Relaxed structures from a DFT study of CCO adsorbed on Ir(111)

They can include metastable forms and reference structures, such as a clean host or a free molecule. Learned potentials proposed many of the starting structures, and made any amorphous part.

A slab (C2Ir96O), relaxed in rev-vdW-DF2 with the first 64 atoms held:
99
Lattice="10.9144 0 0 -5.4572 9.4522 0 0 0 27.5" pbc="T T F"
Ir 1.364 0.788 6
Ir 4.093 0.788 6
Ir 6.822 0.788 6
Ir 9.55 0.788 6
Ir 0 3.151 6
Ir 2.729 3.151 6
Ir 5.457 3.151 6
Ir 8.186 3.151 6
Ir -1.364 5.514 6
Ir 1.364 5.514 6
Ir 4.093 5.514 6
Ir 6.822 5.514 6
Ir -2.729 7.877 6
Ir 0 7.877 6
Ir 2.729 7.877 6
Ir 5.457 7.877 6
Ir 0 0 8.228
Ir 2.729 0 8.228
Ir 5.457 0 8.228
Ir 8.186 0 8.228
Ir -1.364 2.363 8.228
Ir 1.364 2.363 8.228
Ir 4.093 2.363 8.228
Ir 6.822 2.363 8.228
Ir -2.729 4.726 8.228
Ir 0 4.726 8.228
Ir 2.729 4.726 8.228
Ir 5.457 4.726 8.228
Ir -4.093 7.089 8.228
Ir -1.364 7.089 8.228
Ir 1.364 7.089 8.228
Ir 4.093 7.089 8.228
Ir 0 1.575 10.456
Ir 2.729 1.575 10.456
Ir 5.457 1.575 10.456
Ir 8.186 1.575 10.456
Ir -1.364 3.938 10.456
Ir 1.364 3.938 10.456
Ir 4.093 3.938 10.456
Ir 6.822 3.938 10.456
Ir -2.729 6.301 10.456
Ir 0 6.301 10.456
Ir 2.729 6.301 10.456
Ir 5.457 6.301 10.456
Ir -4.093 8.665 10.456
Ir -1.364 8.665 10.456
Ir 1.364 8.665 10.456
Ir 4.093 8.665 10.456
Ir 1.364 0.788 12.684
Ir 4.093 0.788 12.684
Ir 6.822 0.788 12.684
Ir 9.55 0.788 12.684
Ir 0 3.151 12.684
Ir 2.729 3.151 12.684
Ir 5.457 3.151 12.684
Ir 8.186 3.151 12.684
Ir -1.364 5.514 12.684
Ir 1.364 5.514 12.684
Ir 4.093 5.514 12.684
Ir 6.822 5.514 12.684
Ir -2.729 7.877 12.684
Ir 0 7.877 12.684
Ir 2.729 7.877 12.684
Ir 5.457 7.877 12.684
Ir 0.015 0.007 14.908
Ir 2.73 0.008 14.9
Ir 8.195 -0.001 14.894
Ir -1.347 2.364 14.907
Ir 1.367 2.363 14.885
Ir 4.084 2.359 14.905
Ir 6.824 2.36 14.905
Ir -2.72 4.72 14.897
Ir 0.01 4.718 14.909
Ir 2.725 4.715 14.915
Ir 5.454 4.72 14.893
Ir -4.089 7.093 14.895
Ir -1.36 7.088 14.908
Ir 1.37 7.084 14.895
Ir 4.093 7.088 14.902
Ir 0.004 9.45 14.893
Ir 5.476 1.566 17.085
Ir 8.194 1.563 17.081
Ir 6.832 3.934 17.079
Ir -1.391 3.954 17.079
Ir 4.142 3.95 17.078
Ir -2.719 6.291 17.081
Ir 0.012 6.313 17.081
Ir 2.745 6.311 17.081
Ir 5.469 6.292 17.079
Ir -4.077 8.611 17.075
Ir -1.345 8.655 17.087
Ir 1.38 8.661 17.078
Ir 4.102 8.659 17.083
Ir -0.044 1.535 17.173
Ir 2.806 1.526 17.174
Ir 1.373 3.991 17.198
C 1.385 2.22 18.39
C 1.391 3.356 19.238
O 1.404 3.839 20.317

A slab (C2Ir96O), relaxed in rev-vdW-DF2 with the first 64 atoms held:
99
Lattice="10.9144 0 0 -5.4572 9.4522 0 0 0 27.5" pbc="T T F"
Ir 1.364 0.788 6
Ir 4.093 0.788 6
Ir 6.822 0.788 6
Ir 9.55 0.788 6
Ir 0 3.151 6
Ir 2.729 3.151 6
Ir 5.457 3.151 6
Ir 8.186 3.151 6
Ir -1.364 5.514 6
Ir 1.364 5.514 6
Ir 4.093 5.514 6
Ir 6.822 5.514 6
Ir -2.729 7.877 6
Ir 0 7.877 6
Ir 2.729 7.877 6
Ir 5.457 7.877 6
Ir 0 0 8.228
Ir 2.729 0 8.228
Ir 5.457 0 8.228
Ir 8.186 0 8.228
Ir -1.364 2.363 8.228
Ir 1.364 2.363 8.228
Ir 4.093 2.363 8.228
Ir 6.822 2.363 8.228
Ir -2.729 4.726 8.228
Ir 0 4.726 8.228
Ir 2.729 4.726 8.228
Ir 5.457 4.726 8.228
Ir -4.093 7.089 8.228
Ir -1.364 7.089 8.228
Ir 1.364 7.089 8.228
Ir 4.093 7.089 8.228
Ir 0 1.575 10.456
Ir 2.729 1.575 10.456
Ir 5.457 1.575 10.456
Ir 8.186 1.575 10.456
Ir -1.364 3.938 10.456
Ir 1.364 3.938 10.456
Ir 4.093 3.938 10.456
Ir 6.822 3.938 10.456
Ir -2.729 6.301 10.456
Ir 0 6.301 10.456
Ir 2.729 6.301 10.456
Ir 5.457 6.301 10.456
Ir -4.093 8.665 10.456
Ir -1.364 8.665 10.456
Ir 1.364 8.665 10.456
Ir 4.093 8.665 10.456
Ir 1.364 0.788 12.684
Ir 4.093 0.788 12.684
Ir 6.822 0.788 12.684
Ir 9.55 0.788 12.684
Ir 0 3.151 12.684
Ir 2.729 3.151 12.684
Ir 5.457 3.151 12.684
Ir 8.186 3.151 12.684
Ir -1.364 5.514 12.684
Ir 1.364 5.514 12.684
Ir 4.093 5.514 12.684
Ir 6.822 5.514 12.684
Ir -2.729 7.877 12.684
Ir 0 7.877 12.684
Ir 2.729 7.877 12.684
Ir 5.457 7.877 12.684
Ir -1.359 2.369 14.903
Ir 1.365 2.362 14.901
Ir 4.097 2.361 14.894
Ir 6.83 2.363 14.902
Ir -2.717 4.728 14.908
Ir 0 4.726 14.907
Ir 2.73 4.725 14.901
Ir 5.465 4.726 14.9
Ir -4.085 7.085 14.901
Ir -1.361 7.078 14.908
Ir 1.362 7.081 14.903
Ir 4.096 7.088 14.902
Ir -5.455 9.45 14.902
Ir -2.725 9.445 14.901
Ir 0.004 9.444 14.903
Ir 2.733 9.45 14.9
Ir 0.01 1.565 17.079
Ir 2.741 1.566 17.082
Ir 5.475 1.564 17.083
Ir 8.202 1.57 17.079
Ir 1.418 3.907 17.087
Ir 4.107 3.931 17.082
Ir 6.793 3.912 17.084
Ir 2.742 6.297 17.078
Ir 5.469 6.295 17.079
Ir -4.082 8.657 17.079
Ir -1.356 8.701 17.085
Ir 1.377 8.652 17.078
Ir 4.102 8.659 17.082
Ir -1.347 3.891 17.163
Ir -2.756 6.316 17.171
Ir 0.051 6.309 17.162
C -1.353 5.51 18.439
C -1.337 5.498 19.777
O -1.323 5.489 20.936

A slab (C2Ir96O), relaxed in rev-vdW-DF2 with the first 64 atoms held:
99
Lattice="10.9144 0 0 -5.4572 9.4522 0 0 0 27.5" pbc="T T F"
Ir 1.364 0.788 6
Ir 4.093 0.788 6
Ir 6.822 0.788 6
Ir 9.55 0.788 6
Ir 0 3.151 6
Ir 2.729 3.151 6
Ir 5.457 3.151 6
Ir 8.186 3.151 6
Ir -1.364 5.514 6
Ir 1.364 5.514 6
Ir 4.093 5.514 6
Ir 6.822 5.514 6
Ir -2.729 7.877 6
Ir 0 7.877 6
Ir 2.729 7.877 6
Ir 5.457 7.877 6
Ir 0 0 8.228
Ir 2.729 0 8.228
Ir 5.457 0 8.228
Ir 8.186 0 8.228
Ir -1.364 2.363 8.228
Ir 1.364 2.363 8.228
Ir 4.093 2.363 8.228
Ir 6.822 2.363 8.228
Ir -2.729 4.726 8.228
Ir 0 4.726 8.228
Ir 2.729 4.726 8.228
Ir 5.457 4.726 8.228
Ir -4.093 7.089 8.228
Ir -1.364 7.089 8.228
Ir 1.364 7.089 8.228
Ir 4.093 7.089 8.228
Ir 0 1.575 10.456
Ir 2.729 1.575 10.456
Ir 5.457 1.575 10.456
Ir 8.186 1.575 10.456
Ir -1.364 3.938 10.456
Ir 1.364 3.938 10.456
Ir 4.093 3.938 10.456
Ir 6.822 3.938 10.456
Ir -2.729 6.301 10.456
Ir 0 6.301 10.456
Ir 2.729 6.301 10.456
Ir 5.457 6.301 10.456
Ir -4.093 8.665 10.456
Ir -1.364 8.665 10.456
Ir 1.364 8.665 10.456
Ir 4.093 8.665 10.456
Ir 1.364 0.788 12.684
Ir 4.093 0.788 12.684
Ir 6.822 0.788 12.684
Ir 9.55 0.788 12.684
Ir 0 3.151 12.684
Ir 2.729 3.151 12.684
Ir 5.457 3.151 12.684
Ir 8.186 3.151 12.684
Ir -1.364 5.514 12.684
Ir 1.364 5.514 12.684
Ir 4.093 5.514 12.684
Ir 6.822 5.514 12.684
Ir -2.729 7.877 12.684
Ir 0 7.877 12.684
Ir 2.729 7.877 12.684
Ir 5.457 7.877 12.684
Ir 8.187 -0.001 14.881
Ir 9.549 2.348 14.916
Ir 1.362 2.357 14.893
Ir 4.102 2.358 14.896
Ir 6.83 2.353 14.909
Ir -2.723 4.721 14.896
Ir 0.001 4.726 14.901
Ir 2.733 4.731 14.893
Ir 5.462 4.726 14.907
Ir -4.087 7.085 14.895
Ir -1.357 7.087 14.896
Ir 1.377 7.097 14.916
Ir 4.096 7.098 14.907
Ir -2.726 9.448 14.907
Ir 0.013 9.45 14.909
Ir 5.452 9.445 14.907
Ir 0.048 1.585 17.077
Ir 2.739 1.572 17.081
Ir 5.432 1.59 17.078
Ir -1.351 3.938 17.082
Ir 1.376 3.931 17.08
Ir 4.101 3.931 17.081
Ir 6.835 3.94 17.081
Ir -2.714 6.293 17.081
Ir 0.007 6.29 17.082
Ir 2.744 6.255 17.077
Ir 5.477 6.288 17.085
Ir -4.072 8.654 17.085
Ir -1.359 8.651 17.081
Ir 8.194 1.62 17.157
Ir 1.33 8.636 17.157
Ir 4.16 8.626 17.163
C 2.748 9.441 18.405
C 2.739 9.445 19.747
O 2.732 9.448 20.906

A slab (C2Ir96O), relaxed in rev-vdW-DF2 with the first 64 atoms held:
99
Lattice="10.9144 0 0 -5.4572 9.4522 0 0 0 27.5" pbc="T T F"
Ir 1.364 0.788 6
Ir 4.093 0.788 6
Ir 6.822 0.788 6
Ir 9.55 0.788 6
Ir 0 3.151 6
Ir 2.729 3.151 6
Ir 5.457 3.151 6
Ir 8.186 3.151 6
Ir -1.364 5.514 6
Ir 1.364 5.514 6
Ir 4.093 5.514 6
Ir 6.822 5.514 6
Ir -2.729 7.877 6
Ir 0 7.877 6
Ir 2.729 7.877 6
Ir 5.457 7.877 6
Ir 0 0 8.228
Ir 2.729 0 8.228
Ir 5.457 0 8.228
Ir 8.186 0 8.228
Ir -1.364 2.363 8.228
Ir 1.364 2.363 8.228
Ir 4.093 2.363 8.228
Ir 6.822 2.363 8.228
Ir -2.729 4.726 8.228
Ir 0 4.726 8.228
Ir 2.729 4.726 8.228
Ir 5.457 4.726 8.228
Ir -4.093 7.089 8.228
Ir -1.364 7.089 8.228
Ir 1.364 7.089 8.228
Ir 4.093 7.089 8.228
Ir 0 1.575 10.456
Ir 2.729 1.575 10.456
Ir 5.457 1.575 10.456
Ir 8.186 1.575 10.456
Ir -1.364 3.938 10.456
Ir 1.364 3.938 10.456
Ir 4.093 3.938 10.456
Ir 6.822 3.938 10.456
Ir -2.729 6.301 10.456
Ir 0 6.301 10.456
Ir 2.729 6.301 10.456
Ir 5.457 6.301 10.456
Ir -4.093 8.665 10.456
Ir -1.364 8.665 10.456
Ir 1.364 8.665 10.456
Ir 4.093 8.665 10.456
Ir 1.364 0.788 12.684
Ir 4.093 0.788 12.684
Ir 6.822 0.788 12.684
Ir 9.55 0.788 12.684
Ir 0 3.151 12.684
Ir 2.729 3.151 12.684
Ir 5.457 3.151 12.684
Ir 8.186 3.151 12.684
Ir -1.364 5.514 12.684
Ir 1.364 5.514 12.684
Ir 4.093 5.514 12.684
Ir 6.822 5.514 12.684
Ir -2.729 7.877 12.684
Ir 0 7.877 12.684
Ir 2.729 7.877 12.684
Ir 5.457 7.877 12.684
Ir 2.737 0.005 14.903
Ir 5.461 0.004 14.893
Ir -1.364 2.365 14.901
Ir 1.375 2.366 14.898
Ir 4.11 2.365 14.909
Ir 6.82 2.364 14.904
Ir 0.002 4.728 14.904
Ir 2.739 4.72 14.908
Ir 5.464 4.711 14.909
Ir 8.184 4.721 14.894
Ir -1.364 7.089 14.899
Ir 1.364 7.087 14.904
Ir 4.095 7.079 14.898
Ir 6.822 7.08 14.903
Ir -5.455 9.451 14.892
Ir 2.727 9.451 14.901
Ir 8.243 1.542 17.084
Ir 0.012 1.571 17.078
Ir 2.693 1.552 17.083
Ir -1.367 3.939 17.078
Ir 1.354 3.937 17.079
Ir -2.727 6.287 17.076
Ir -0.003 6.303 17.081
Ir 2.725 6.311 17.079
Ir 5.46 6.344 17.082
Ir -4.078 8.656 17.082
Ir -1.351 8.67 17.076
Ir 1.363 8.667 17.078
Ir 4.103 8.656 17.078
Ir 5.476 1.528 17.182
Ir 6.872 3.946 17.182
Ir 4.024 3.978 17.238
C 5.58 3.08 18.435
C 4.596 3.645 19.271
O 4.159 3.891 20.342
